Relaxed crystal structures

In2SbSe (P4/mmm), relaxed in r2SCAN+rVV10:
{"group": "P4/mmm", "cell": {"a": 4.209, "c": 5.886}, "sites": [["In", "1a", 0, 0, 0], ["In", "1d", 0.5, 0.5, 0.5], ["Sb", "1b", 0, 0, 0.5], ["Se", "1c", 0.5, 0.5, 0]]}

Ga2SbSe (P4/mmm), relaxed in r2SCAN+rVV10:
{"group": "P4/mmm", "cell": {"a": 3.966, "c": 5.542}, "sites": [["Ga", "1a", 0, 0, 0], ["Ga", "1d", 0.5, 0.5, 0.5], ["Sb", "1b", 0, 0, 0.5], ["Se", "1c", 0.5, 0.5, 0]]}

In2AsSe (P4/mmm), relaxed in r2SCAN+rVV10:
{"group": "P4/mmm", "cell": {"a": 4.052, "c": 5.694}, "sites": [["In", "1a", 0, 0, 0], ["In", "1d", 0.5, 0.5, 0.5], ["As", "1b", 0, 0, 0.5], ["Se", "1c", 0.5, 0.5, 0]]}

In2SbS (P4/mmm), relaxed in r2SCAN+rVV10:
{"group": "P4/mmm", "cell": {"a": 4.15, "c": 5.776}, "sites": [["In", "1a", 0, 0, 0], ["In", "1d", 0.5, 0.5, 0.5], ["Sb", "1b", 0, 0, 0.5], ["S", "1c", 0.5, 0.5, 0]]}

In2BiSe (P4/mmm), relaxed in r2SCAN+rVV10:
{"group": "P4/mmm", "cell": {"a": 4.28, "c": 5.996}, "sites": [["In", "1a", 0, 0, 0], ["In", "1d", 0.5, 0.5, 0.5], ["Bi", "1b", 0, 0, 0.5], ["Se", "1c", 0.5, 0.5, 0]]}

InAs (Fm-3m), relaxed in r2SCAN+rVV10:
{"group": "Fm-3m", "cell": {"a": 5.659}, "sites": [["In", "4a", 0, 0, 0], ["As", "4b", 0.5, 0.5, 0.5]]}

In4As3Se (Pm-3m), relaxed in r2SCAN+rVV10:
{"group": "Pm-3m", "cell": {"a": 5.684}, "sites": [["Se", "1a", 0, 0, 0], ["As", "3c", 0, 0.5, 0.5], ["In", "1b", 0.5, 0.5, 0.5], ["In", "3d", 0.5, 0, 0]]}

In2AsSe (P4/mmm), relaxed in PBEsol:
{"group": "P4/mmm", "cell": {"a": 4.044, "c": 5.681}, "sites": [["In", "1a", 0, 0, 0], ["In", "1d", 0.5, 0.5, 0.5], ["As", "1b", 0, 0, 0.5], ["Se", "1c", 0.5, 0.5, 0]]}

In2SbSe (P4/mmm), relaxed in PBEsol:
{"group": "P4/mmm", "cell": {"a": 4.194, "c": 5.876}, "sites": [["In", "1a", 0, 0, 0], ["In", "1d", 0.5, 0.5, 0.5], ["Sb", "1b", 0, 0, 0.5], ["Se", "1c", 0.5, 0.5, 0]]}
